Relaxed structures: amorphous SiO2/HfO2 with an oxide layer of 75% Sr and 25% P

Each slab has the added oxide between SiO2 below and HfO2 above. Learned potentials melted, quenched and relaxed it. DFT then relaxed only its middle, for up to 12 steps.

A slab (Hf24O107P2Si24Sr6), relaxed in r2SCAN:
163
Lattice="10.5 0 0 0 10.5 0 0 0 30" pbc="T T F"
O 7.549 8.555 5.459
O 9.002 6.321 5.64
O 10.416 8.448 5.595
O 5.518 10.246 5.803
O 6.22 2.295 5.99
Si 8.935 7.883 6
O 3.552 1.296 6.1
O 8.865 1.651 6.183
O 2.268 9.375 6.212
O 0.997 1.225 6.329
O 2.024 6.709 6.253
O 8.237 4.099 6.45
O 0.493 4.634 6.399
Si 5.123 1.172 6.481
Si 1.264 8.144 6.499
Si 6.49 9.203 6.538
Si 2.34 0.419 6.734
Si 7.66 2.62 6.702
Si 9.44 5.14 6.668
Si 1.809 5.321 7.119
Si 10.136 1.412 7.154
O 3.163 4.462 7.421
O 5.609 8.139 7.393
O 8.773 8.165 7.608
O 7.305 10.165 7.586
O 9.89 0.076 8.032
O 0.75 8.021 8.048
O 5.156 1.197 8.118
O 9.471 5.821 8.146
O 10.246 2.674 8.182
O 2.434 0.303 8.344
O 7.465 2.416 8.306
Si 8.641 9.618 8.31
O 1.423 5.681 8.672
O 5.323 3.706 8.819
Si 4.047 4.688 8.813
O 4.529 6.225 8.825
Si 0.167 6.698 8.845
Si 5.025 7.752 8.869
Si 6.013 2.256 9.015
O 3.753 8.69 9.285
Si 2.869 10.033 9.745
Si 10.292 2.825 9.812
O 6.274 7.777 9.921
O 8.41 9.399 9.872
O 1.383 2.711 10.219
O 9.623 4.18 10.22
O 3.304 4.498 10.201
Sr 7.793 5.343 10.276
O 10.094 7.007 10.276
O 3.824 0.592 10.549
O 6.324 1.88 10.539
O 9.56 1.594 10.585
Si 7.304 8.7 10.81
O 1.677 9.624 10.763
Si 2.311 3.644 11.136
O 6.509 9.848 11.562
O 8.049 7.563 11.698
Si 9.708 7.307 11.846
Si 6.511 0.944 11.895
Si 3.652 1.18 12.077
O 3.329 2.792 12.072
O 1.467 4.615 12.09
Si 9.502 1.597 12.226
O 10.421 8.605 12.291
Si 1.196 9.808 12.419
O 9.668 5.84 12.547
O 7.905 1.343 12.591
O 5.155 1.159 12.748
O 0.003 0.469 12.752
O 2.451 0.464 12.781
O 9.86 3.094 12.765
Si 0.106 4.529 13.027
O 1.929 8.804 13.527
O 3.021 6.797 14.444
Sr 3.512 4.524 14.534
O 0.537 4.73 14.519
P 2.021 7.879 14.78
O 0.623 7.395 15.178
O 5.72 4.527 15.517
O 8.582 4.231 15.845
O 2.563 8.771 15.912
Hf 9.835 5.764 15.98
O 8.528 7.159 16.337
Hf 6.95 3.344 16.433
Sr 6.144 7.068 16.515
O 6.709 9.622 16.469
O 2.86 4.052 16.627
O 5.584 1.514 16.677
O 7.966 1.293 16.771
P 6.678 0.491 17.111
Sr 9.396 9.329 17.242
Sr 3.139 1.741 17.48
O 0.202 5.253 17.636
Hf 2.471 8.712 17.969
Hf 2.117 5.027 18.08
O 3.248 6.782 18.077
O 4.058 10.017 18.109
O 1.34 10.417 18.096
O 6.915 3.836 18.308
O 0.602 7.82 18.392
O 6.627 0.26 18.689
O 1.603 3.239 18.868
O 5.74 7.058 18.857
O 9.51 0.408 19.328
O 4.293 3.081 19.335
Sr 9.638 3.661 19.542
O 8.511 5.992 19.634
Hf 0.89 0.166 20.03
Hf 6.107 3.365 20.035
Hf 4.06 6.814 20.037
Hf 10.152 7.143 20.029
O 3.109 8.62 20.02
O 8.36 8.613 20.027
Hf 4.485 10.312 20.022
O 2.858 1.03 20.148
O 2.961 5.168 20.104
Hf 7.077 7.118 20.289
Hf 7.884 0.319 20.377
O 7.872 2.279 20.395
Hf 2.605 3.104 20.532
O 0.409 5.458 20.726
O 5.604 1.425 20.787
O 0.646 1.995 20.84
O 5.752 5.345 20.772
O 5.693 8.779 20.797
O 0.444 8.871 20.825
O 4.216 0.04 22.381
O 9.467 0.039 22.372
O 4.211 3.543 22.383
O 9.463 3.547 22.373
O 4.213 7.04 22.382
O 9.464 7.039 22.372
O 1.494 0.036 22.571
O 6.741 0.038 22.573
O 1.491 3.535 22.574
O 6.738 3.539 22.578
O 1.491 7.035 22.576
O 6.74 7.038 22.578
Hf 0.381 1.784 22.856
Hf 5.628 1.788 22.866
Hf 0.378 5.285 22.859
Hf 5.626 5.289 22.868
Hf 0.381 8.784 22.857
Hf 5.629 8.789 22.866
Hf 2.963 0.034 23.964
Hf 8.217 0.037 23.958
Hf 2.962 3.534 23.967
Hf 8.216 3.538 23.96
Hf 2.963 7.034 23.967
Hf 8.217 7.036 23.961
O 4.259 1.788 24.338
O 9.511 1.79 24.326
O 4.257 5.289 24.341
O 9.509 5.29 24.334
O 4.259 8.787 24.337
O 9.511 8.787 24.329
O 1.817 1.783 24.388
O 7.072 1.787 24.387
O 1.816 5.283 24.389
O 7.069 5.288 24.391
O 1.817 8.786 24.388
O 7.071 8.789 24.389

A slab (Hf24O107P2Si24Sr6), relaxed in r2SCAN:
163
Lattice="10.5 0 0 0 10.5 0 0 0 29" pbc="T T F"
O 5.884 4.93 5.07
O 6.747 2.186 5.156
O 7.482 9.965 5.222
O 4.007 6.961 5.354
O 6.456 7.503 5.368
O 4.28 2.982 5.519
O 2.395 1.121 5.638
O 2.08 8.963 5.562
Si 5.82 3.424 5.726
O 1.711 3.65 5.722
O 1.597 6.34 5.691
Si 5.43 6.338 5.797
Si 7.099 0.85 6.022
Si 2.645 7.499 6.044
Si 7.484 8.54 6.034
O 9.919 5.189 6.141
O 8.898 7.745 6.08
Si 2.865 2.581 6.159
Si 1.023 4.974 6.333
Si 1.762 10.338 6.393
O 0.201 0.15 6.722
O 5.765 0.5 6.922
O 8.332 1.097 7.042
Si 9.241 6.435 6.971
O 6.34 3.605 7.267
O 5.428 6.012 7.412
O 2.886 7.628 7.648
O 7.07 8.876 7.582
O 7.943 5.783 7.662
O 3.097 2.569 7.758
O 2.472 10.2 7.836
Si 9.657 0.679 7.853
O 1.308 4.886 7.935
Si 6.574 5.019 8.049
O 10.321 6.966 8.092
Si 6.027 9.979 8.172
O 10.076 2.051 8.647
Si 3.154 8.936 8.57
O 4.735 9.194 8.7
Si 0.491 5.736 9.085
Si 3.52 2.631 9.313
O 9.329 10.49 9.349
O 6.628 0.084 9.534
O 3.671 4.21 9.596
O 6.244 4.965 9.628
O 4.993 2.033 9.765
Si 9.3 1.616 10.001
O 10.018 4.933 10.023
O 2.551 8.877 10.017
O 1.487 6.53 10.131
O 2.36 1.935 10.22
O 7.807 2.185 10.233
Si 6.353 1.407 10.418
Si 4.813 5.03 10.394
O 4.154 6.517 10.583
O 10.299 1.931 11.229
Si 2.651 6.614 11.235
Sr 9.668 8.704 11.166
Si 1.399 1.489 11.452
O 1.213 10.334 11.547
Si 2.607 9.395 11.558
O 4.968 4.352 11.865
O 6.211 1.221 12.028
O 3.77 10.251 12.104
O 2.534 5.28 12.212
O 2.397 7.898 12.216
Sr 10.47 4.655 12.38
O 8.419 10.254 12.375
O 9.298 6.867 12.653
O 1.731 2.084 12.873
Si 3.936 4.873 13.037
Si 7.31 0.588 13.144
O 4.484 6.288 13.582
Sr 4.119 1.437 13.674
O 0.175 8.724 13.705
O 8.047 1.776 13.976
P 9.976 7.367 13.955
Sr 0.015 0.645 14.161
O 3.757 3.801 14.171
O 0.541 6.307 14.287
O 6.351 10.371 14.291
O 6.684 6.119 15.106
Si 5.151 6.53 15.065
O 8.97 7.612 15.093
O 4.793 8.108 15.315
Sr 2.22 7.747 15.409
O 2.174 10.344 15.447
O 5.86 2.726 15.745
O 9.817 2.241 15.868
Hf 7.756 2.05 16.018
O 2.901 2.156 15.994
O 4.186 5.714 16.095
Hf 5.891 9.568 16.087
Hf 4.285 3.707 16.303
P 2.855 0.7 16.512
O 4.371 0.272 16.59
Hf 8.066 6.446 16.592
O 9.861 5.488 16.697
O 7.471 0.263 16.942
O 6.9 8.196 17.164
O 8.08 3.454 17.369
Hf 10.212 3.483 17.423
O 1.701 7.546 17.781
O 2.283 0.616 17.895
O 1.532 4.479 17.912
O 6.692 5.667 17.862
O 9.14 7.505 18.138
O 4.259 3.465 18.259
Hf 8.344 9.361 18.383
Hf 0.235 6.244 18.461
O 4.511 8.67 18.627
O 10.323 2.145 18.763
O 10.012 10.046 18.96
O 9.554 4.719 19.14
Hf 5.935 7.227 19.154
Hf 7.608 4.275 19.285
Hf 2.88 4.332 19.44
Hf 2.878 7.839 19.378
Hf 0.929 0.761 19.549
Sr 4.808 1.126 19.525
O 4.229 6.162 19.451
O 7.062 9.157 19.791
O 6.953 2.562 19.945
O 2.283 2.48 20.015
O 1.73 6.061 19.964
O 2.09 9.557 20.04
O 7.214 6.058 20.138
O 0.493 0.762 21.648
O 0.491 7.748 21.648
O 5.742 7.749 21.646
O 5.744 0.759 21.65
O 0.489 4.249 21.659
O 5.74 4.248 21.652
O 3.017 0.752 21.839
O 8.267 0.755 21.847
O 3.013 7.746 21.837
O 8.265 7.753 21.843
O 3.014 4.248 21.852
O 8.265 4.252 21.855
Hf 1.898 2.499 22.138
Hf 7.149 2.503 22.14
Hf 1.897 5.996 22.137
Hf 7.149 6.001 22.135
Hf 1.902 9.499 22.125
Hf 7.152 9.503 22.134
Hf 4.483 0.749 23.23
Hf 9.737 0.753 23.233
Hf 4.485 4.247 23.235
Hf 9.733 4.251 23.242
Hf 4.482 7.746 23.225
Hf 9.733 7.752 23.23
O 0.525 2.499 23.612
O 5.773 2.501 23.609
O 0.524 6.004 23.609
O 5.773 6 23.602
O 0.525 9.503 23.593
O 5.773 9.5 23.597
O 3.334 2.495 23.664
O 8.586 2.501 23.669
O 3.335 6.002 23.661
O 8.584 6.007 23.663
O 3.335 9.497 23.651
O 8.586 9.502 23.662

A slab (Hf24O107P2Si24Sr6), relaxed in r2SCAN:
163
Lattice="10.5 0 0 0 10.5 0 0 0 29" pbc="T T F"
O 0.84 8.941 5.002
O 9.098 7.178 5.245
O 5.346 7.885 5.321
O 3.725 9.862 5.265
O 8.989 4.465 5.507
O 6.382 10.398 5.456
O 1.665 0.791 5.569
O 8.192 1.866 5.662
O 2.261 3.598 5.733
O 4.191 5.452 5.697
O 6.791 5.821 5.722
Si 2.143 9.735 5.706
Si 9.937 8.491 5.781
Si 5.168 9.394 5.889
O 8.937 9.77 5.871
Si 8.383 5.905 5.991
Si 5.375 6.476 6.12
Si 7.77 0.373 6.17
Si 1.586 2.216 6.331
Si 9.028 3.075 6.359
O 0.037 2.566 6.537
Si 2.922 4.879 6.525
O 1.899 6.135 6.764
O 2.336 8.826 7.067
O 10.449 7.977 7.236
Si 1.474 7.513 7.544
O 5.347 9.317 7.518
O 8.534 5.994 7.616
O 2.355 1.893 7.718
O 5.153 6.781 7.717
O 7.542 0.557 7.765
O 8.458 3.424 7.856
O 3.437 4.273 7.956
Si 5.214 8.133 8.632
Si 8.52 4.809 8.727
Si 2.932 2.97 8.771
O 1.227 7.106 9.103
O 10.044 0.213 9.151
Si 8.4 0.5 9.185
O 4.271 2.279 9.43
O 9.972 5.034 9.507
O 3.838 8.287 9.461
O 6.402 7.884 9.674
O 7.308 4.963 9.784
O 9.009 7.453 9.779
Si 10.368 6.628 9.886
O 2.021 10.115 9.966
O 8.214 1.845 10.095
O 7.85 9.835 10.092
O 2.428 3.483 10.273
Si 0.48 10.296 10.44
Si 7.758 8.276 10.526
Si 3.15 9.141 10.641
Si 4.017 3.066 10.841
O 4.988 4.306 10.999
Si 6.544 4.804 11.274
O 0.11 8.96 11.274
O 4.287 10.037 11.349
O 0.404 6.428 11.418
O 0.41 0.984 11.555
Si 7.638 1.998 11.623
Sr 0.424 3.832 11.635
O 6.275 1.166 11.735
O 2.494 8.16 11.76
O 7.404 3.557 11.876
O 3.863 2.084 12.088
O 7.798 8.139 12.075
Si 0.939 7.856 12.212
Si 4.811 0.76 12.259
O 6.549 5.914 12.368
O 8.779 1.691 12.71
Si 10.216 1.03 13.069
Sr 8.884 6.428 13.508
O 0.704 2.2 13.661
O 0.558 7.619 13.693
O 4.748 0.308 13.789
O 1.938 4.314 13.802
Sr 5.966 7.919 13.943
O 10.053 10.333 14.047
O 9.934 4.238 14.052
O 7.048 10.165 14.22
P 0.775 3.601 14.469
P 5.963 0.537 14.877
O 6.274 2.013 14.936
O 8.083 7.719 15.212
Hf 8.828 9.497 15.504
Sr 3.664 4.804 15.828
O 0.911 3.308 15.921
O 5.204 6.734 15.88
Sr 8.524 2.705 16.106
O 5.314 10.373 16.084
O 7.879 0.298 16.581
O 10.219 9.322 16.883
Sr 0.696 7.06 17.416
O 9.898 4.897 17.668
O 2.167 5.055 17.724
Hf 5.993 6.814 17.68
O 10.067 1.798 17.813
O 4.913 1.961 17.93
O 4.757 5.02 17.884
O 7.261 5.173 17.854
O 6.916 8.688 17.95
O 2.13 9.008 17.866
Hf 6.245 0.29 17.956
O 2.086 1.731 17.963
O 7.372 2.113 18.088
Hf 0.806 0.053 18.171
Hf 0.777 3.5 18.218
Hf 5.961 3.572 18.606
O 4.483 7.23 18.945
O 9.622 7.178 19.145
O 4.545 10.327 19.173
Hf 8.72 5.301 19.346
Hf 3.466 1.689 19.414
Hf 3.305 5.301 19.409
Hf 8.793 1.738 19.499
Hf 3.252 8.747 19.456
Hf 8.349 8.662 19.465
O 9.77 10.331 19.471
O 9.857 3.494 19.738
O 7.269 0.112 19.822
O 2.028 0.058 19.94
O 4.5 3.517 19.928
O 2.021 3.587 19.873
O 7.234 6.945 19.916
O 2.118 6.967 19.912
O 7.356 3.636 20.019
O 3.201 1.774 21.576
O 8.449 1.785 21.568
O 3.203 5.279 21.575
O 8.453 5.271 21.567
O 3.199 8.776 21.575
O 8.447 8.773 21.567
O 0.675 1.778 21.762
O 5.923 1.778 21.762
O 0.678 5.279 21.767
O 5.926 5.276 21.76
O 0.673 8.778 21.762
O 5.921 8.778 21.763
Hf 7.041 7.027 22.05
Hf 1.792 0.027 22.058
Hf 7.039 0.028 22.05
Hf 1.795 3.527 22.058
Hf 7.046 3.527 22.053
Hf 1.794 7.029 22.06
Hf 4.46 1.776 23.158
Hf 9.707 1.777 23.151
Hf 4.463 5.276 23.156
Hf 9.707 5.275 23.154
Hf 4.457 8.775 23.159
Hf 9.706 8.775 23.151
O 3.166 0.026 23.53
O 8.416 0.028 23.516
O 3.171 3.529 23.528
O 8.418 3.529 23.529
O 3.169 7.029 23.531
O 8.417 7.024 23.519
O 0.356 0.027 23.58
O 5.609 0.027 23.582
O 0.36 3.525 23.582
O 5.613 3.526 23.581
O 0.357 7.028 23.583
O 5.611 7.026 23.579

A slab (Hf24O107P2Si24Sr6), relaxed in r2SCAN:
163
Lattice="10.5 0 0 0 10.5 0 0 0 30" pbc="T T F"
O 9.739 0.756 5.451
O 1.187 9.284 5.581
O 9.006 8.667 5.779
O 8.738 3.546 5.878
O 8.251 6.157 5.863
Si 10.173 9.781 6.037
O 2.245 6.961 6.238
O 3.973 8.956 6.18
O 6.047 0.08 6.296
Si 9.345 2.083 6.362
O 5.645 2.652 6.388
O 3.972 4.904 6.387
O 6.487 8.022 6.449
Si 2.411 8.58 6.453
Si 8.047 7.609 6.576
Si 8.325 4.835 6.8
O 3.032 2.526 6.906
Si 5.438 9.182 6.856
O 0.265 2.458 7.028
Si 4.377 3.445 7.019
Si 6.451 1.424 7.1
O 8.058 1.578 7.222
Si 2.793 5.747 7.166
O 1.712 4.614 7.638
O 6.914 4.845 7.646
Si 1.647 2.975 7.66
O 10.213 9.863 7.658
O 9.506 5.06 7.912
O 2.159 9.079 7.989
O 8.411 7.379 8.185
O 3.34 6.514 8.479
O 5.422 9.258 8.499
O 5.941 1.275 8.633
O 4.755 3.789 8.58
O 0.404 7.352 8.582
Si 0.667 8.96 8.602
Si 9.608 6.411 8.811
Si 6.05 4.673 9.027
O 1.731 2.239 9.089
Si 5.88 10.436 9.533
O 5.488 6.041 9.803
O 9.737 2.908 9.953
O 7.216 4.09 10.034
Si 3.915 6.593 9.996
O 0.264 9.454 10.065
Si 0.83 2.764 10.337
O 9.232 5.749 10.257
O 7.294 10.076 10.261
Si 8.795 4.114 10.587
O 1.239 4.292 10.62
O 4.788 0.276 10.666
O 3.619 8.052 10.69
O 3.308 5.624 11.12
O 1.205 1.873 11.643
Si 0.215 9.423 11.671
Si 2.105 4.855 11.862
Si 7.66 9.856 11.856
O 1.808 9.765 12
Sr 7.228 6.12 12.085
Si 3.084 8.707 12.126
O 9.329 10.325 12.072
O 8.831 4.004 12.158
Si 4.933 0.349 12.284
O 0.02 7.974 12.351
O 7.469 8.407 12.392
O 6.567 0.43 12.606
O 2.746 3.673 12.722
O 3.823 1.401 12.817
O 6.015 3.969 12.775
O 1.063 5.633 12.81
O 4.368 9.412 12.811
Si 2.339 2.113 12.906
O 2.547 7.618 13.177
Si 0.978 7.138 13.418
Sr 9.42 2.059 13.513
O 1.437 1.855 14.186
P 6.238 4.226 14.217
O 6.94 5.568 14.472
O 4.751 4.306 14.887
O 0.561 7.293 14.918
O 7.007 3.097 14.98
O 4.519 6.72 15.767
O 9.371 1.624 15.994
P 4.503 5.252 16.148
Sr 1.088 2.824 16.422
Sr 7.003 7.16 16.381
Sr 2.196 7.445 16.608
O 3.115 4.861 16.695
Hf 8.038 2.803 16.753
O 9.444 4.219 16.845
O 5.801 4.952 16.949
O 7.433 1.253 18.075
Sr 9.643 10.354 18.09
O 1.27 1.177 18.292
O 7.495 8.923 18.305
O 0.936 6.256 18.412
O 1.267 8.93 18.382
O 7.833 6.244 18.457
O 4.358 9.042 18.529
O 4.36 1.034 18.558
O 4.337 6.307 18.65
O 7.748 3.73 18.651
O 0.959 3.79 18.664
O 4.361 3.802 18.816
Hf 9.662 5.023 18.792
Hf 6.052 10.346 18.897
Hf 2.658 5.058 19.044
Hf 2.681 10.376 18.993
Hf 6.063 5.082 19.066
O 9.587 1.355 19.966
Hf 0.83 7.727 20.034
Hf 7.915 7.743 20.017
Hf 0.862 2.35 20.086
Hf 4.362 7.709 20.122
Hf 4.377 2.373 20.174
Hf 7.878 2.364 20.15
O 9.629 6.541 20.179
O 6.171 1.237 20.38
O 2.568 6.564 20.39
O 6.154 6.598 20.385
O 9.61 9.007 20.433
O 2.608 1.255 20.478
O 9.596 3.833 20.51
O 6.118 9.108 20.538
O 2.6 3.782 20.619
O 6.14 3.781 20.631
O 2.641 9.08 20.584
O 0.851 2.657 22.23
O 4.376 2.658 22.233
O 7.864 2.655 22.236
O 0.866 7.908 22.229
O 4.386 7.909 22.226
O 7.875 7.906 22.231
O 0.868 5.183 22.428
O 4.373 5.184 22.429
O 7.87 5.186 22.434
O 0.867 10.435 22.422
O 4.371 10.437 22.419
O 7.87 10.437 22.428
Hf 2.618 4.077 22.713
Hf 6.121 4.071 22.722
Hf 9.615 4.071 22.719
Hf 2.62 9.326 22.706
Hf 6.122 9.322 22.71
Hf 9.617 9.321 22.712
Hf 0.863 1.408 23.813
Hf 4.368 1.407 23.814
Hf 7.866 1.408 23.821
Hf 0.872 6.66 23.814
Hf 4.376 6.662 23.814
Hf 7.874 6.662 23.821
O 2.616 0.267 24.231
O 6.113 0.262 24.237
O 9.618 0.262 24.239
O 2.61 2.707 24.18
O 6.115 2.705 24.199
O 9.609 2.705 24.197
O 2.622 5.52 24.237
O 6.121 5.516 24.245
O 9.625 5.515 24.243
O 2.627 7.96 24.177
O 6.126 7.958 24.189
O 9.622 7.957 24.191

A slab (Hf24O107P2Si24Sr6), relaxed in r2SCAN:
163
Lattice="10.5 0 0 0 10.5 0 0 0 29" pbc="T T F"
O 8.508 2.124 5.213
O 8 7.351 5.224
O 0.157 7.94 5.181
O 2.84 7.321 5.263
O 0.565 1.267 5.368
O 5.411 6.386 5.428
O 2.162 9.77 5.378
O 5.884 2.443 5.453
O 3.276 1.653 5.584
O 7.429 4.682 5.582
O 9.048 9.944 5.579
Si 9.534 1 5.846
Si 1.643 8.293 5.761
Si 9.2 8.319 5.83
Si 7.337 3.072 5.887
Si 6.974 6.236 5.9
Si 1.981 0.748 5.993
Si 3.934 6.487 6.123
O 3.195 5.057 6.348
Si 4.66 1.943 6.403
O 4.979 0.571 7.218
O 9.583 1.3 7.45
O 9.196 7.953 7.433
O 1.437 8.235 7.358
O 7.467 2.858 7.495
O 4.41 3.12 7.492
O 7.012 6.582 7.501
O 1.915 0.639 7.639
Si 3.121 4.091 7.636
O 4.149 7.168 7.564
O 1.792 3.168 7.768
O 7.395 0.229 8.065
Si 8.22 1.629 8.253
Si 5.835 0.018 8.471
Si 8.152 7.243 8.461
O 5.444 9.007 8.492
Si 1.863 1.843 8.73
Si 1.399 8.072 8.933
O 9.011 5.952 8.956
Si 4.324 7.971 8.969
O 3.481 4.775 9.063
O 1.012 6.571 9.367
O 2.874 8.496 9.427
O 0.382 9.172 9.588
O 8.55 2.169 9.732
O 0.503 1.484 9.787
O 2.989 1.843 9.846
O 0.069 4.064 9.789
O 7.46 7.75 9.838
O 5.75 0.752 9.89
O 5.936 5.389 10
Si 10.243 5.692 9.953
Si 4.486 4.655 10.39
Si 9.892 2.739 10.457
O 4.913 7.599 10.451
Si 0.501 10.384 10.643
O 5.128 3.165 10.659
Si 6.326 6.798 10.704
Si 5.545 1.725 11.155
O 1.992 10.438 11.284
Si 2.771 1.387 11.439
O 9.985 6.049 11.473
O 3.685 5.169 11.636
O 9.849 10.4 11.687
O 4.277 0.996 11.93
O 9.737 2.916 12.004
O 6.782 1.82 12.201
O 6.879 6.644 12.174
O 1.962 2.394 12.308
Sr 8.772 8.228 12.303
Sr 1.496 4.763 12.56
Sr 7.93 4.411 12.977
O 7.019 9.768 12.999
Sr 4.26 9.341 13.326
Si 7.091 0.775 13.479
Sr 0.194 1.181 13.692
O 5.603 0.923 14.273
O 2.273 10.346 14.318
O 8.241 1.378 14.441
O 9.723 5.332 14.4
O 10.006 7.851 14.357
O 2.348 4.818 14.721
O 6.992 3.743 15.105
P 9.771 6.62 15.187
P 5.257 0.642 15.77
O 4.51 9.808 15.855
O 0.849 1.609 15.987
Sr 4.784 4.227 16.041
Hf 2.454 0.423 16.147
O 4.171 1.705 16.071
Si 1.997 5.553 16.061
O 8.567 6.805 16.136
O 0.575 6.497 16.206
O 3.158 6.704 16.287
Hf 7.809 2.514 16.374
O 6.532 0.681 16.567
O 1.966 4.42 17.267
O 9.274 3.699 17.396
O 6.247 3.029 17.533
O 9.15 1.224 17.641
O 2.156 9.329 17.563
O 5.879 8.15 17.848
O 9.4 8.966 17.765
Hf 0.388 2.286 17.87
Hf 3.935 7.331 18.034
Hf 7.877 7.416 17.999
O 2.316 1.5 18.055
Hf 0.589 7.842 18.16
O 4.331 5.516 18.407
O 7.373 5.69 18.624
O 9.738 6.537 18.784
O 2.112 6.671 18.886
O 4.504 0.69 19.156
Hf 2.574 4.688 19.218
Hf 8.972 4.659 19.164
Hf 9.114 10.404 19.186
O 7.152 0.701 19.333
Hf 5.818 2.372 19.291
Hf 5.809 9.674 19.296
Hf 2.324 10.466 19.332
O 0.402 0.888 19.444
O 0.61 3.731 19.531
O 3.962 8.711 19.692
O 7.666 8.698 19.71
O 4.031 3.33 19.781
O 7.597 3.299 19.843
O 0.691 8.916 19.783
O 2.317 4.738 21.406
O 5.814 4.744 21.404
O 9.315 4.738 21.401
O 2.317 9.986 21.405
O 5.815 9.993 21.402
O 9.312 9.989 21.402
O 2.314 2.209 21.598
O 5.814 2.216 21.596
O 9.316 2.212 21.598
O 2.314 7.459 21.599
O 5.814 7.466 21.603
O 9.315 7.461 21.593
Hf 0.566 3.326 21.887
Hf 4.064 3.329 21.887
Hf 7.565 3.33 21.885
Hf 0.565 8.575 21.885
Hf 4.063 8.578 21.889
Hf 7.565 8.58 21.886
Hf 2.314 0.739 22.989
Hf 5.814 0.743 22.986
Hf 9.313 0.741 22.988
Hf 2.314 5.989 22.991
Hf 5.814 5.993 22.991
Hf 9.314 5.992 22.985
O 0.564 1.887 23.417
O 4.064 1.889 23.413
O 7.563 1.89 23.411
O 0.564 4.696 23.359
O 4.066 4.697 23.362
O 7.565 4.698 23.359
O 0.562 7.138 23.414
O 4.062 7.138 23.418
O 7.567 7.14 23.413
O 0.563 9.945 23.356
O 4.066 9.947 23.363
O 7.565 9.948 23.36

A slab (Hf24O107P2Si24Sr6), relaxed in r2SCAN:
163
Lattice="10.5 0 0 0 10.5 0 0 0 30" pbc="T T F"
O 2.934 7.616 5.342
O 2.021 5.082 5.496
O 2.283 10.496 5.71
O 10.009 3.853 5.861
O 4.697 5.555 5.9
Si 3.159 6.142 6.026
O 1.854 2.555 6.116
O 7.084 4.106 6.117
Si 2.674 8.983 6.224
Si 1.091 3.98 6.294
O 6.705 0.15 6.475
Si 2.622 1.268 6.694
O 4.266 1.364 6.682
Si 8.585 3.684 6.707
O 9.384 10.019 6.671
Si 6.032 5.204 6.79
O 4.204 9.258 6.801
O 6.965 6.523 7.044
Si 5.177 0.056 7.081
O 8.49 2.088 7.051
O 1.292 8.655 7.056
Si 8.154 0.487 7.202
O 9.471 7.399 7.274
Si 10.236 8.835 7.467
O 2.877 6.383 7.613
O 1.141 4.42 7.86
O 8.774 4.814 7.888
Si 8.352 6.4 7.906
O 2.164 1.002 8.254
O 5.543 4.683 8.264
O 5.476 10.496 8.644
Si 2.068 5.465 8.677
O 8.065 0.122 8.78
O 10.206 9.215 9.047
O 8.067 6.729 9.428
O 4.905 2.52 9.514
O 3.272 4.723 9.511
Si 4.792 4.141 9.556
O 1.148 6.255 9.743
Si 2.237 1.044 9.908
Si 5.147 0.971 9.892
Si 9.012 9.987 9.92
O 3.679 0.406 10.355
O 2.098 2.579 10.366
O 5.626 4.692 10.802
O 1.333 0.122 10.936
O 9.205 0.769 10.89
Si 8.304 7.225 10.933
O 8.379 8.833 10.858
O 6.177 0.686 11.058
Si 0.65 5.936 11.287
O 0.575 4.331 11.54
O 9.702 6.616 11.504
O 6.978 6.803 11.748
Si 1.795 3.282 11.824
Sr 3.545 8.719 11.831
Si 5.851 5.671 12.065
O 4.401 6.419 12.31
O 1.825 6.538 12.254
Si 8.865 0.948 12.492
O 2.982 4.177 12.467
Si 1.153 0.429 12.591
Si 6.122 0.436 12.7
O 1.534 1.994 12.752
O 8.591 2.427 12.988
O 7.671 10.465 13.028
Si 3.058 5.711 13.069
O 5.072 9.834 13.118
O 10.163 0.228 13.156
O 6.238 4.845 13.346
O 2.025 9.769 13.313
O 5.88 1.838 13.427
Hf 7.169 3.342 14.197
O 3.109 6.003 14.596
O 8.48 4.656 15.104
Si 1.79 9.543 15.059
O 1.635 0.723 15.193
O 7.978 7.15 15.305
O 0.475 8.755 15.35
Sr 4.474 0.927 15.421
O 1.701 3.229 15.392
Sr 8.777 9.505 15.488
O 6.012 3.076 15.705
O 3.162 9.085 15.697
Sr 5.268 7.236 16.009
P 8.243 5.859 16.068
P 1.515 1.966 16.189
Sr 1.707 5.298 16.622
O 5.588 9.663 16.648
O 0.155 1.892 16.842
O 6.924 5.568 16.846
O 7.951 1.32 16.888
O 2.74 1.724 17.092
O 9.399 5.901 17.096
O 4.356 5.006 17.317
Hf 5.98 3.766 17.572
O 8.086 9.242 17.726
Hf 6.616 0.187 17.986
O 5.249 1.815 17.976
Hf 9.163 2.021 18.345
Sr 3.62 8.988 18.329
O 7.805 3.682 18.447
O 2.318 6.816 18.61
O 10.29 3.797 18.828
O 10.253 0.352 18.915
O 2.534 3.777 18.911
O 5.223 7.122 18.902
Hf 3.533 1.991 19.146
Hf 8.87 5.305 19.202
Hf 3.995 5.584 19.214
O 2.524 0.296 19.284
Hf 8.968 9.314 19.44
O 7.872 0.846 19.537
O 8.155 7.227 19.477
O 5.327 4.065 19.641
O 5.754 9.694 19.719
O 0.335 8.828 20.225
Hf 1.099 3.841 20.392
Hf 1.523 7.261 20.444
Hf 6.37 7.766 20.478
Hf 0.938 0.435 20.567
O 10.469 5.681 20.583
O 4.758 1.676 20.819
O 2.235 2.14 20.824
O 2.644 5.424 20.773
O 3.188 8.427 20.804
O 10.223 2.118 20.933
O 7.938 4.783 20.926
O 7.842 9.316 21.068
O 5.239 6.052 21.514
Hf 6.181 0.31 21.571
Hf 6.127 4.026 21.574
O 7.071 2.301 21.985
O 7.635 7.15 22.115
O 2.108 0.026 22.299
O 5.635 8.718 22.3
O 10.119 0.001 22.422
O 1.743 3.882 22.424
O 1.962 7.142 22.439
Hf 3.319 1.89 22.561
Hf 8.925 1.747 22.713
O 4.368 3.708 22.713
Hf 3.262 5.503 22.738
Hf 8.958 5.57 22.678
O 10.005 7.36 22.676
Hf 3.55 8.926 22.747
O 9.614 3.665 22.917
O 4.546 0.35 22.985
O 7.618 0.163 23.081
Hf 8.621 8.869 23.084
O 7.049 5.082 23.458
Hf 6.176 6.946 23.537
O 4.18 7.093 23.799
Hf 0.926 0.099 24.011
Hf 0.75 3.714 24.118
Hf 0.865 7.252 24.137
O 2.139 1.931 24.224
O 10.134 1.749 24.405
O 2.131 5.357 24.447
O 2.219 8.978 24.377
O 10.155 5.54 24.458
O 7.451 8.073 24.488
O 10.192 9.01 24.562
